Relaxed structures from a DFT study of Al on Pd's site paired with one Pd vacancy in Pd2Al3 (P-3m1)

They can include metastable forms and reference structures, such as a clean host or a free molecule. Learned potentials proposed many of the starting structures, and made any amorphous part.

A periodic cell (Al82Pd52), relaxed in r2SCAN:
134
Lattice="12.6537 0 0 -6.3269 10.9584 0 0 0 15.4867" pbc="T T T"
Al 4.217 0.004 0.001
Al 6.314 3.642 0.019
Al 4.2 7.296 0.019
Pd 4.2 2.434 0.81
Al -0.083 2.516 0.762
Pd 8.46 2.454 0.812
Pd 2.073 6.084 0.843
Pd 6.34 6.105 0.815
Pd -4.226 9.732 0.815
Pd -0.007 9.71 0.808
Pd 4.22 9.729 0.81
Al 2.142 1.181 1.841
Al 6.325 1.202 1.817
Al 4.23 4.881 1.827
Al 8.371 4.901 1.793
Al -2.109 8.519 1.809
Al 2.106 8.531 1.829
Al 6.328 8.519 1.837
Al 10.428 1.064 1.854
Al -0.01 5.052 1.929
Pd -2.073 3.624 2.529
Al 4.235 2.444 3.335
Al -2.097 6.137 3.312
Al 6.317 6.081 3.345
Al -4.209 9.736 3.344
Al 0.004 9.747 3.332
Al 8.349 2.407 3.359
Al 0.079 2.458 3.404
Al 2.149 6.094 3.361
Al 4.215 9.704 3.356
Pd 2.114 1.249 4.344
Pd 10.562 1.257 4.347
Pd 8.481 4.864 4.325
Pd -2.085 8.501 4.331
Pd 6.32 1.212 4.353
Pd 4.202 4.858 4.356
Pd 2.089 8.504 4.355
Pd 6.332 8.519 4.359
Al 2.118 10.955 5.147
Al -2.025 3.704 5.244
Al 2.053 3.698 5.216
Al 6.337 3.661 5.157
Al 0.003 7.211 5.175
Al -4.216 7.303 5.171
Al 4.226 7.307 5.164
Al -2.111 10.947 5.154
Al 6.328 10.951 5.165
Pd 0.018 2.422 5.992
Pd 4.218 2.434 5.968
Pd 8.444 2.438 5.978
Pd -2.111 6.105 5.974
Pd 2.116 6.092 5.965
Pd 6.336 6.082 5.967
Pd -4.21 9.743 5.964
Pd -0.001 9.729 5.966
Pd 4.216 9.747 5.971
Al 0.002 4.878 6.913
Al 2.129 1.206 6.996
Al 6.326 1.21 6.989
Al 10.548 1.216 6.994
Al 4.227 4.865 6.988
Al 8.444 4.874 6.988
Al -2.105 8.532 6.992
Al 2.107 8.53 6.99
Al 6.332 8.529 6.99
Al 4.221 2.436 8.494
Al 8.442 2.439 8.498
Al 0.005 2.454 8.495
Al -2.093 6.085 8.499
Al 2.096 6.082 8.488
Al 6.334 6.088 8.489
Al -4.212 9.74 8.498
Al 0 9.739 8.493
Al 4.219 9.747 8.499
Pd 2.117 1.216 9.517
Pd 6.331 1.219 9.516
Pd 10.545 1.22 9.514
Pd 0.003 4.875 9.498
Pd 4.218 4.871 9.505
Pd 8.439 4.871 9.512
Pd -2.107 8.526 9.521
Pd 2.111 8.525 9.513
Pd 6.327 8.528 9.505
Al 0.002 0 10.322
Al 4.223 0 10.316
Al 8.437 0.002 10.319
Al -2.104 3.662 10.324
Al 2.111 3.657 10.315
Al 6.33 3.654 10.322
Al -4.212 7.307 10.329
Al -0.001 7.303 10.317
Al 4.216 7.31 10.322
Pd 0.002 2.436 11.111
Pd 4.222 2.436 11.144
Pd 8.441 2.437 11.144
Pd 2.107 6.09 11.135
Pd 6.324 6.094 11.116
Pd -4.217 9.742 11.145
Pd 0.002 9.74 11.142
Pd 4.218 9.748 11.145
Pd -2.106 6.091 11.157
Al 6.335 1.215 12.149
Al 4.211 4.873 12.143
Al 8.443 4.883 12.143
Al 6.327 8.528 12.149
Al 2.121 1.215 12.153
Al 10.54 1.221 12.164
Al -0.009 4.889 12.161
Al -2.103 8.512 12.159
Al 2.105 8.521 12.154
Al 0.013 2.432 13.575
Al 6.302 6.103 13.632
Al 4.236 2.431 13.657
Al 8.428 2.439 13.662
Al -2.108 6.107 13.73
Al 2.112 6.1 13.66
Al -4.214 9.733 13.662
Al 0.002 9.74 13.661
Al 4.208 9.73 13.666
Pd 8.37 4.9 14.65
Pd 2.066 1.241 14.707
Pd 6.33 1.214 14.678
Pd 10.618 1.281 14.731
Pd 0.014 4.799 14.728
Pd 4.238 4.889 14.67
Pd -2.113 8.527 14.689
Pd 2.097 8.512 14.681
Pd 6.329 8.494 14.674
Al 2.18 3.689 15.381
Al -2.204 3.841 15.359
Al -0.077 7.252 15.449
Al 6.328 10.894 15.406
Al 8.433 0 15.475
Al -4.144 7.272 15.48

A periodic cell (Al82Pd52), relaxed in r2SCAN:
134
Lattice="12.6537 0 0 -6.3269 10.9584 0 0 0 15.4867" pbc="T T T"
Al 4.166 0.028 0.007
Al 6.332 3.656 0.01
Al -4.214 7.311 0
Al 4.226 7.31 0.003
Al 2.2 3.585 0.053
Al -0.056 2.443 0.732
Pd 4.249 2.42 0.821
Pd 8.443 2.43 0.807
Pd -2.103 6.089 0.806
Pd 2.113 6.08 0.82
Pd 6.328 6.094 0.811
Pd -4.209 9.744 0.797
Pd 0.008 9.739 0.804
Pd 4.24 9.756 0.805
Al 2.147 1.196 1.729
Al 6.346 1.2 1.834
Al 4.237 4.872 1.834
Al 8.432 4.869 1.828
Al -2.093 8.527 1.822
Al 2.114 8.534 1.825
Al 6.328 8.524 1.824
Al 10.433 1.161 1.87
Al -0.009 4.992 1.861
Al 4.22 2.436 3.337
Al 8.417 2.451 3.349
Al -2.133 6.096 3.343
Al 2.133 6.096 3.345
Al 6.322 6.092 3.338
Al -4.222 9.743 3.323
Al 0.004 9.738 3.333
Al 4.224 9.719 3.34
Al -0.022 2.438 3.366
Pd 2.09 1.227 4.303
Pd -0.004 4.864 4.345
Pd 8.429 4.874 4.348
Pd -2.111 8.527 4.344
Pd 6.325 8.525 4.347
Pd 6.326 1.214 4.359
Pd 10.541 1.219 4.358
Pd 4.216 4.87 4.353
Pd 2.109 8.524 4.356
Al 4.206 0.005 5.145
Al -0.001 0.003 5.176
Al 8.433 0 5.164
Al 2.104 3.648 5.177
Al 6.323 3.653 5.174
Al 10.537 3.654 5.188
Al -0.003 7.305 5.16
Al 4.218 7.306 5.177
Al 8.432 7.309 5.172
Pd -0.007 2.437 6.001
Pd 4.208 2.432 5.967
Pd 8.433 2.435 5.985
Pd -2.111 6.089 5.97
Pd 2.1 6.085 5.974
Pd 6.326 6.089 5.974
Pd -4.221 9.748 5.959
Pd -0.003 9.741 5.98
Pd 4.215 9.746 5.98
Al 2.089 1.226 6.981
Al 6.317 1.218 6.995
Al 10.555 1.226 7.005
Al -0.005 4.855 6.995
Al 4.211 4.866 6.99
Al 8.434 4.87 6.997
Al -2.112 8.527 6.987
Al 2.104 8.521 6.993
Al 6.327 8.53 6.993
Al 4.209 2.429 8.495
Al 8.429 2.446 8.506
Al -2.126 6.093 8.495
Al 2.103 6.09 8.496
Al 6.334 6.092 8.496
Al -4.219 9.735 8.489
Al -0.008 9.739 8.498
Al 4.219 9.735 8.502
Al -0.01 2.431 8.586
Pd 2.114 1.196 9.506
Pd 6.318 1.225 9.521
Pd 10.527 1.211 9.52
Pd -0.017 4.885 9.508
Pd 4.212 4.866 9.505
Pd 8.443 4.867 9.523
Pd -2.118 8.523 9.518
Pd 2.113 8.521 9.519
Pd 6.329 8.537 9.517
Al 2.021 3.6 10.231
Al 4.217 0.001 10.316
Al -0.007 0.097 10.315
Al 6.318 3.645 10.333
Al -4.214 7.317 10.326
Al 0.001 7.312 10.323
Al 4.211 7.313 10.331
Al 2.099 10.955 10.33
Al -2.018 3.592 10.356
Pd 8.452 2.445 11.14
Pd 2.1 6.048 11.143
Pd -2.112 6.062 11.142
Pd 6.333 6.094 11.121
Pd -0.004 9.744 11.13
Pd 4.238 9.765 11.143
Pd 4.172 2.439 11.158
Pd -4.241 9.764 11.152
Al 6.333 1.217 12.139
Al 10.489 1.202 12.145
Al -0.056 4.925 12.135
Al 4.295 4.923 12.124
Al 8.429 4.874 12.149
Al -2.105 8.511 12.14
Al 2.115 8.524 12.139
Al 6.322 8.515 12.143
Al 2.086 1.154 12.181
Pd 2.122 3.644 12.909
Al -0.058 2.372 13.393
Al 4.302 2.409 13.69
Al 8.406 2.427 13.662
Al -2.113 6.114 13.665
Al 6.321 6.101 13.652
Al 2.121 6.17 13.683
Al -4.19 9.701 13.66
Al 0.007 9.737 13.651
Al 4.211 9.727 13.662
Pd 6.322 1.199 14.672
Pd 10.673 1.261 14.722
Pd 0.028 4.71 14.728
Pd 4.217 4.866 14.666
Pd 8.403 4.897 14.666
Pd -2.1 8.537 14.673
Pd 2.111 8.528 14.673
Pd 6.337 8.523 14.664
Al 10.441 3.716 15.368
Al -6.206 10.927 15.366
Al 8.459 0.007 15.461
Al 0.005 7.283 15.458

A periodic cell (Al82Pd52), relaxed in r2SCAN:
134
Lattice="12.6537 0 0 -6.3269 10.9584 0 0 0 15.4867" pbc="T T T"
Al 4.225 0.004 0.029
Al 4.199 7.295 0.001
Al -0.502 2.734 0.68
Al -2.101 5.503 0.68
Pd 4.185 2.444 0.808
Pd 8.463 2.45 0.818
Pd 2.102 6.084 0.849
Pd 6.311 6.11 0.819
Pd -4.229 9.734 0.81
Pd -0.009 9.707 0.808
Pd 4.228 9.715 0.819
Al 2.071 1.226 1.794
Al 6.336 1.223 1.808
Al 4.238 4.865 1.83
Al -2.12 8.485 1.794
Al 2.114 8.543 1.83
Al 6.325 8.522 1.84
Al 10.373 1.05 1.854
Al 8.205 4.805 1.854
Al 0.175 4.971 2.112
Pd -2.107 3.654 2.558
Al 0.049 2.41 3.348
Al 4.225 2.434 3.327
Al -2.106 6.143 3.348
Al -4.207 9.747 3.331
Al 0.003 9.747 3.327
Al 8.348 2.384 3.368
Al 6.298 6.104 3.361
Al 2.223 6.154 3.373
Al 4.218 9.708 3.361
Pd 2.099 1.252 4.319
Pd 10.555 1.258 4.346
Pd 8.475 4.859 4.347
Pd -2.084 8.497 4.319
Pd 6.311 1.209 4.351
Pd 4.207 4.861 4.364
Pd 2.095 8.519 4.364
Pd 6.332 8.527 4.364
Al -2.12 10.952 5.146
Al 8.44 0.003 5.16
Al 2.028 3.713 5.155
Al 6.331 3.656 5.16
Al 0.012 7.205 5.155
Al 4.232 7.314 5.196
Al 8.432 7.305 5.173
Al 6.324 10.956 5.173
Al -2.03 3.699 5.252
Pd 0.015 2.425 5.978
Pd 4.204 2.435 5.962
Pd 8.438 2.437 5.986
Pd -2.111 6.107 5.978
Pd 2.122 6.096 5.973
Pd 6.334 6.082 5.978
Pd -4.209 9.746 5.955
Pd -0.008 9.729 5.961
Pd 4.216 9.75 5.978
Al 0.011 4.877 6.908
Al 2.123 1.214 6.984
Al 6.316 1.211 6.987
Al 10.547 1.218 6.997
Al 4.223 4.86 6.995
Al 8.437 4.872 6.997
Al -2.105 8.538 6.984
Al 2.102 8.533 6.995
Al 6.336 8.529 6.995
Al 4.219 2.437 8.491
Al 8.437 2.436 8.503
Al 0.008 2.454 8.49
Al -2.089 6.085 8.491
Al 2.101 6.083 8.494
Al 6.333 6.087 8.502
Al -4.213 9.744 8.492
Al 0.002 9.741 8.491
Al 4.22 9.746 8.502
Pd 2.115 1.216 9.51
Pd 6.329 1.219 9.514
Pd 10.548 1.221 9.516
Pd 0.006 4.874 9.492
Pd 4.222 4.873 9.514
Pd 8.44 4.871 9.516
Pd -2.107 8.529 9.51
Pd 2.114 8.525 9.514
Pd 6.328 8.524 9.509
Al 0.002 0.002 10.324
Al 4.223 0.003 10.312
Al 8.438 0.005 10.326
Al -2.102 3.657 10.311
Al 2.111 3.656 10.312
Al 6.332 3.653 10.326
Al -4.215 7.307 10.324
Al 0.004 7.306 10.312
Al 4.219 7.306 10.331
Pd 0.002 2.441 11.118
Pd 4.222 2.435 11.137
Pd 8.446 2.441 11.147
Pd -2.103 6.087 11.118
Pd 2.106 6.086 11.141
Pd 6.332 6.087 11.141
Pd -4.215 9.742 11.136
Pd 0.002 9.744 11.137
Pd 4.22 9.746 11.141
Al 2.115 1.221 12.144
Al -2.103 8.527 12.144
Al 6.351 1.231 12.152
Al 10.545 1.227 12.162
Al 0.002 4.872 12.165
Al 4.213 4.872 12.153
Al 8.444 4.865 12.163
Al 2.108 8.518 12.153
Al 6.327 8.523 12.153
Al 0.017 2.424 13.601
Al -2.11 6.108 13.601
Al 4.227 2.435 13.653
Al 8.487 2.465 13.689
Al 2.107 6.086 13.67
Al 6.332 6.085 13.664
Al -4.225 9.736 13.652
Al 0.005 9.748 13.653
Al 4.218 9.746 13.664
Pd 2.114 1.21 14.674
Pd 6.318 1.212 14.675
Pd 10.591 1.22 14.703
Pd -0.027 4.855 14.749
Pd 4.217 4.87 14.676
Pd 8.462 4.908 14.704
Pd -2.113 8.532 14.674
Pd 2.109 8.522 14.676
Pd 6.318 8.518 14.676
Al 2.091 3.648 15.433
Al -0.013 7.293 15.433
Al 0.005 0.014 15.457
Al 8.429 0.009 15.463
Al 6.332 3.642 15.463
Al -4.203 7.302 15.457

A periodic cell (Al82Pd52), relaxed in r2SCAN:
134
Lattice="12.6537 0 0 -6.3269 10.9584 0 0 0 15.4867" pbc="T T T"
Al 4.204 0.006 0.004
Al 0.001 7.297 0.007
Al 2.09 10.943 -0.002
Pd 8.441 2.44 0.81
Pd -2.136 6.064 0.804
Pd 6.351 6.098 0.799
Pd -0.018 9.736 0.807
Pd 4.231 9.747 0.81
Pd -4.254 9.762 0.839
Pd 4.1 2.473 0.883
Pd 2.099 5.954 0.867
Al 6.34 1.214 1.813
Al 10.498 1.198 1.802
Al -0.143 4.894 1.772
Al 8.43 4.858 1.829
Al 4.389 4.958 1.793
Al -2.123 8.503 1.821
Al 2.108 8.547 1.806
Al 6.313 8.511 1.826
Al 2.024 1.144 1.877
Al 2.155 3.731 2.579
Al -0.021 2.325 3.283
Al 8.424 2.413 3.338
Al -2.12 6.098 3.347
Al -0.009 9.73 3.33
Al 4.214 9.723 3.334
Al 4.309 2.323 3.388
Al 6.348 6.1 3.354
Al 2.098 6.28 3.366
Al -4.212 9.691 3.358
Pd 10.58 1.197 4.32
Pd 0.09 4.789 4.278
Pd 4.106 4.795 4.292
Pd -2.109 8.53 4.349
Pd 6.325 8.538 4.35
Pd 6.32 1.182 4.356
Pd 8.439 4.853 4.352
Pd 2.104 8.549 4.361
Al 0.063 0.014 5.22
Al 4.148 0.01 5.212
Al 8.45 0.007 5.17
Al -2.098 3.644 5.155
Al 6.318 3.65 5.152
Al -0.008 7.276 5.165
Al 4.219 7.283 5.161
Al 8.431 7.282 5.161
Al 2.104 3.554 5.41
Pd -0.022 2.412 5.97
Pd 4.237 2.408 5.983
Pd 8.44 2.422 5.965
Pd -2.099 6.065 5.959
Pd 2.101 6.073 5.983
Pd 6.306 6.068 5.963
Pd -4.221 9.712 5.965
Pd -0.003 9.73 5.971
Pd 4.22 9.735 5.97
Al 2.102 1.178 6.923
Al 6.344 1.198 6.999
Al 10.531 1.205 6.992
Al 8.432 4.849 6.985
Al -0.022 4.857 6.984
Al 4.227 4.86 6.987
Al -2.102 8.503 6.987
Al 2.104 8.518 6.995
Al 6.314 8.503 6.989
Al 0.005 2.413 8.497
Al 4.196 2.412 8.499
Al 8.434 2.421 8.498
Al -2.114 6.07 8.493
Al 2.098 6.067 8.498
Al 6.317 6.071 8.495
Al -4.225 9.733 8.49
Al -0.007 9.727 8.495
Al 4.212 9.733 8.494
Pd 2.101 1.198 9.498
Pd 6.321 1.202 9.516
Pd 10.534 1.202 9.518
Pd -0.01 4.857 9.511
Pd 4.207 4.855 9.51
Pd 8.426 4.858 9.502
Pd -2.114 8.509 9.506
Pd 2.101 8.51 9.515
Pd 6.316 8.508 9.508
Al 2.095 3.63 10.323
Al 6.318 3.64 10.323
Al 10.537 3.637 10.331
Al -0.009 7.292 10.322
Al 4.208 7.291 10.323
Al 8.426 7.293 10.323
Al -2.12 10.945 10.316
Al 2.101 10.944 10.323
Al 6.319 10.947 10.323
Pd -0.014 2.419 11.149
Pd 4.21 2.421 11.136
Pd 8.425 2.424 11.14
Pd -2.121 6.076 11.13
Pd 2.099 6.072 11.137
Pd 6.318 6.075 11.131
Pd -4.227 9.724 11.129
Pd -0.007 9.727 11.144
Pd 4.208 9.725 11.138
Al 2.086 1.212 12.149
Al -0.011 4.841 12.148
Al 4.204 4.851 12.149
Al -2.121 8.515 12.148
Al 6.312 1.206 12.153
Al 10.54 1.208 12.156
Al 8.426 4.858 12.151
Al 2.098 8.508 12.151
Al 6.321 8.515 12.152
Al -2.135 6.094 13.648
Al -0.033 2.41 13.723
Al 4.217 2.41 13.663
Al 8.414 2.432 13.659
Al 2.095 6.092 13.659
Al 6.324 6.082 13.651
Al -4.223 9.723 13.654
Al -0.017 9.727 13.661
Al 4.206 9.721 13.657
Pd 2.098 1.188 14.677
Pd 6.301 1.216 14.687
Pd 10.52 1.2 14.68
Pd -0.034 4.874 14.664
Pd 4.208 4.857 14.664
Pd 8.428 4.863 14.675
Pd -2.123 8.521 14.681
Pd 2.101 8.497 14.683
Pd 6.321 8.523 14.676
Al 2.025 3.6 15.234
Al -0.02 0.062 15.426
Al -2.066 3.598 15.433
Al 6.305 3.632 15.481
Al -4.219 7.321 15.476
Al 4.197 7.296 15.485

A periodic cell (Al82Pd52), relaxed in r2SCAN:
134
Lattice="12.6537 0 0 -6.3269 10.9584 0 0 0 15.4867" pbc="T T T"
Al 4.216 0.001 0.006
Al 8.437 0.001 0.007
Al 6.326 3.648 0.041
Al -4.214 7.308 0.041
Al -0.001 7.304 0.006
Al 4.213 7.308 0.041
Al 0 2.436 0.792
Pd 4.216 2.435 0.841
Pd 8.437 2.435 0.841
Pd -2.108 6.087 0.841
Pd 2.107 6.087 0.841
Pd 6.326 6.088 0.84
Pd -4.219 9.743 0.841
Pd -0.001 9.741 0.842
Pd 4.218 9.743 0.842
Al 2.216 1.156 1.9
Al 6.326 1.21 1.855
Al 10.437 1.156 1.9
Al 4.222 4.873 1.859
Al 8.431 4.873 1.859
Al -0.001 4.994 1.899
Al -2.102 8.527 1.855
Al 2.101 8.527 1.856
Al 6.326 8.518 1.86
Al 4.247 2.453 3.374
Al 8.406 2.453 3.374
Al -2.139 6.105 3.374
Al 2.138 6.105 3.374
Al 6.326 6.088 3.368
Al -4.219 9.707 3.374
Al -0.001 9.741 3.367
Al 4.218 9.707 3.374
Al -0.001 2.435 3.496
Pd 2.101 1.222 4.385
Pd 6.326 1.221 4.387
Pd 10.551 1.222 4.385
Pd 0 4.862 4.385
Pd 4.219 4.871 4.382
Pd 8.434 4.871 4.382
Pd -2.112 8.522 4.387
Pd 2.111 8.522 4.387
Pd 6.326 8.522 4.383
Al 4.218 -0.001 5.193
Al 8.434 -0.001 5.193
Al -0.001 0.061 5.169
Al -2.057 3.623 5.171
Al 2.056 3.622 5.171
Al 6.326 3.65 5.215
Al -4.216 7.307 5.215
Al -0.001 7.307 5.192
Al 4.215 7.307 5.215
Pd 4.187 2.444 6.004
Pd 8.466 2.444 6.004
Pd -2.101 6.057 6.003
Pd 2.1 6.058 6.003
Pd 6.326 6.088 6.007
Pd -0.001 9.741 5.999
Pd -4.241 9.763 6.004
Pd 4.24 9.763 6.004
Al 2.107 1.218 7.005
Al 6.327 1.224 7.013
Al 10.546 1.218 7.005
Al -0.001 4.871 7.004
Al 4.217 4.87 7.019
Al 8.436 4.87 7.019
Al -2.115 8.52 7.013
Al 2.114 8.52 7.013
Al 6.326 8.524 7.019
Al 0 2.436 8.446
Al 4.226 2.436 8.525
Al 8.428 2.435 8.525
Al -2.114 6.096 8.525
Al 2.113 6.096 8.525
Al 6.326 6.088 8.522
Al -4.214 9.734 8.525
Al -0.001 9.741 8.518
Al 4.214 9.734 8.526
Pd 2.1 1.223 9.518
Pd 6.327 1.218 9.542
Pd 10.553 1.223 9.518
Pd 0 4.86 9.518
Pd 4.213 4.868 9.541
Pd 8.44 4.868 9.541
Pd -2.109 8.524 9.541
Pd 2.109 8.524 9.542
Pd 6.327 8.529 9.541
Al 4.211 0.004 10.331
Al 8.442 0.004 10.331
Al 6.326 3.652 10.346
Al -4.218 7.307 10.347
Al 0 7.299 10.331
Al 4.217 7.307 10.347
Al 0 0.002 10.354
Al -2.108 3.653 10.354
Al 2.107 3.653 10.354
Pd 0 2.436 11.127
Pd 6.327 6.088 11.149
Pd 4.21 2.43 11.167
Pd 8.443 2.43 11.167
Pd -2.101 6.085 11.167
Pd 2.1 6.085 11.167
Pd 0 9.741 11.158
Pd -4.217 9.751 11.167
Pd 4.217 9.751 11.167
Al 2.115 1.214 12.183
Al 6.327 1.208 12.171
Al 10.538 1.214 12.183
Al 0 4.878 12.183
Al 4.217 4.87 12.17
Al 8.436 4.87 12.17
Al -2.101 8.529 12.171
Al 2.1 8.529 12.171
Al 6.327 8.525 12.17
Al -0.001 2.435 13.591
Al 4.229 2.43 13.685
Al 8.424 2.43 13.685
Al -2.11 6.101 13.685
Al 2.109 6.101 13.685
Al 6.326 6.088 13.661
Al -4.208 9.734 13.685
Al 0 9.741 13.682
Al 4.207 9.734 13.685
Pd 6.326 1.216 14.697
Pd 4.251 4.89 14.688
Pd 8.402 4.89 14.688
Pd -2.108 8.524 14.697
Pd 2.107 8.524 14.697
Pd 6.326 8.485 14.688
Pd 2.031 1.263 14.769
Pd 10.621 1.262 14.769
Pd -0.001 4.782 14.768
Al 2.2 3.706 15.401
Al 10.453 3.706 15.4
Al 6.326 10.853 15.402

A periodic cell (Al82Pd52), relaxed in r2SCAN:
134
Lattice="12.6537 0 0 -6.3269 10.9584 0 0 0 15.4867" pbc="T T T"
Pd 4.143 2.375 0.813
Pd 8.463 2.467 0.792
Pd -2.122 6.05 0.792
Pd 2.073 6.091 0.794
Pd 6.3 6.104 0.798
Pd -4.202 9.837 0.813
Pd -0.158 9.833 0.836
Pd 4.198 9.772 0.794
Al 1.823 1.384 1.631
Al 10.526 1.216 1.799
Al 6.438 1.33 1.796
Al -0.007 4.889 1.799
Al 4.188 4.904 1.798
Al 8.407 4.888 1.814
Al -2.15 8.372 1.796
Al 6.283 8.534 1.797
Al 2.064 8.55 1.792
Al 4.096 0.071 2.285
Al -0.025 2.451 3.294
Al 8.437 2.465 3.339
Al 4.218 2.57 3.344
Al -2.133 6.073 3.339
Al 2.092 6.119 3.313
Al 6.304 6.102 3.321
Al -4.333 9.674 3.343
Al 0.028 9.725 3.342
Al 4.184 9.741 3.313
Pd 2.143 1.198 4.237
Pd 6.288 1.228 4.322
Pd 10.543 1.237 4.315
Pd -0.017 4.864 4.315
Pd 4.19 4.902 4.338
Pd 8.418 4.881 4.34
Pd 2.085 8.538 4.333
Pd 6.286 8.533 4.338
Pd -2.136 8.553 4.322
Al 8.42 0.026 5.144
Al -0.03 7.308 5.144
Al -0.006 0.022 5.153
Al 4.196 0.013 5.249
Al 2.087 3.648 5.153
Al 6.312 3.669 5.161
Al 10.53 3.662 5.17
Al 4.189 7.323 5.165
Al 8.415 7.311 5.161
Pd -0.009 2.441 5.959
Pd 8.427 2.448 5.966
Pd 4.196 2.453 5.967
Pd -2.124 6.09 5.966
Pd 2.081 6.099 5.955
Pd 6.301 6.104 5.964
Pd -4.244 9.752 5.967
Pd -0.017 9.751 5.964
Pd 4.195 9.76 5.955
Al 2.088 1.231 6.968
Al 6.313 1.233 6.978
Al 10.534 1.228 6.978
Al -0.013 4.876 6.978
Al 4.193 4.887 6.983
Al 8.411 4.886 6.984
Al -2.129 8.528 6.978
Al 2.088 8.536 6.979
Al 6.301 8.538 6.983
Al -0.011 2.442 8.498
Al 4.19 2.446 8.491
Al 8.421 2.451 8.49
Al -2.13 6.094 8.489
Al 2.084 6.101 8.485
Al 6.308 6.1 8.489
Al -4.241 9.76 8.491
Al -0.024 9.756 8.487
Al 4.195 9.757 8.485
Pd 2.091 1.229 9.514
Pd 6.304 1.234 9.5
Pd 10.529 1.231 9.504
Pd -0.019 4.878 9.504
Pd 4.195 4.886 9.504
Pd 8.415 4.883 9.506
Pd -2.134 8.536 9.5
Pd 2.086 8.537 9.5
Pd 6.303 8.537 9.504
Al 4.193 0.015 10.303
Al 8.415 0.014 10.317
Al 12.633 0.017 10.317
Al 2.084 3.663 10.317
Al 6.301 3.665 10.321
Al 10.541 3.656 10.335
Al -0.022 7.318 10.317
Al 4.191 7.322 10.307
Al 8.413 7.323 10.321
Pd 4.184 2.451 11.134
Pd 8.421 2.451 11.123
Pd -2.13 6.094 11.122
Pd 2.085 6.1 11.129
Pd 6.306 6.101 11.129
Pd -4.248 9.763 11.134
Pd -0.027 9.757 11.124
Pd 4.196 9.757 11.129
Pd 0.001 2.436 11.165
Al 6.318 1.23 12.127
Al 4.195 4.915 12.137
Al 8.415 4.883 12.149
Al -2.124 8.526 12.127
Al 2.08 8.541 12.138
Al 6.278 8.522 12.137
Al 10.529 1.239 12.151
Al -0.026 4.874 12.151
Al 2.114 1.215 12.259
Al 8.412 2.443 13.647
Al 4.243 2.528 13.629
Al -2.127 6.106 13.647
Al -4.285 9.674 13.629
Al -0.016 9.751 13.649
Al -0.005 2.439 13.732
Al 2.077 6.112 13.65
Al 6.305 6.101 13.657
Al 4.182 9.758 13.65
Pd 6.274 1.237 14.65
Pd -2.152 8.561 14.65
Pd 10.555 1.226 14.679
Pd -0.002 4.859 14.679
Pd 4.171 4.87 14.669
Pd 8.419 4.881 14.668
Pd 2.067 8.548 14.669
Pd 6.305 8.565 14.669
Al 3.97 0.144 14.964
Al 0.036 0.106 15.427
Al -2.061 3.626 15.415
Al 2.036 3.57 15.427
Al 8.387 0.013 15.46
Al 6.296 3.668 15.478
Al -0.035 7.343 15.46
Al 4.186 7.325 15.481
Al 8.408 7.326 15.478
